Relaxed structures: PtO2 on WSe2

In the stack, the two sheets are strained by up to about 3% to share a cell.

The stack (O26Pt13Se24W12), relaxed in r2SCAN+rVV10:
75
Lattice="11.3436 0 0 5.6718 9.8239 0 0 0 22.317" pbc="T T F"
Se 1.89 0 6.987
Se 7.563 0 6.986
Se 4.726 1.637 6.986
Se 10.399 1.637 6.987
Se 1.891 3.274 6.987
Se 7.562 3.275 6.986
Se 4.726 4.912 6.986
Se 10.398 4.912 6.987
Se 7.562 6.55 6.987
Se 13.234 6.549 6.987
Se 4.727 8.187 6.987
Se 10.398 8.187 6.987
W 0 0 8.669
W 2.835 1.636 8.667
W 8.509 1.638 8.666
W 5.67 3.275 8.665
W 11.344 3.276 8.667
W 2.835 4.911 8.666
W 8.508 4.914 8.666
W 5.671 6.55 8.668
W 11.344 6.549 8.667
W 8.508 8.186 8.668
W 14.181 8.186 8.667
W 11.345 9.822 8.666
Se 7.567 0.001 10.343
Se 4.727 1.633 10.342
Se 10.4 1.641 10.347
Se 1.89 3.274 10.348
Se 7.561 3.278 10.34
Se 4.722 4.911 10.345
Se 10.398 4.915 10.348
Se 7.559 6.55 10.348
Se 13.234 6.549 10.349
Se 4.726 8.188 10.35
Se 10.401 8.184 10.348
Se 7.563 9.822 10.35
O 9.907 0.671 13.437
O 1.618 1.431 13.434
O 4.673 2.189 13.442
O 7.728 2.938 13.443
O 10.782 3.694 13.436
O 13.836 4.455 13.436
O 5.55 5.209 13.439
O 8.602 5.962 13.437
O 11.653 6.719 13.435
O 14.706 7.474 13.435
O 6.419 8.231 13.433
O 9.47 8.988 13.436
O 12.522 9.741 13.441
Pt 0.311 0.17 14.367
Pt 3.363 0.925 14.369
Pt 6.418 1.681 14.373
Pt 9.473 2.436 14.37
Pt 12.527 3.193 14.368
Pt 4.236 3.95 14.37
Pt 7.292 4.705 14.371
Pt 10.345 5.46 14.369
Pt 13.398 6.216 14.369
Pt 5.109 6.972 14.367
Pt 8.162 7.727 14.367
Pt 11.217 8.482 14.37
Pt 14.271 9.237 14.368
O 5.108 0.421 15.302
O 8.164 1.177 15.302
O 11.22 1.933 15.301
O 2.928 2.689 15.302
O 5.982 3.446 15.302
O 9.037 4.2 15.302
O 12.09 4.956 15.302
O 3.8 5.713 15.302
O 6.854 6.468 15.301
O 9.907 7.222 15.302
O 12.962 7.979 15.302
O 16.017 8.735 15.301
O 7.727 9.49 15.301
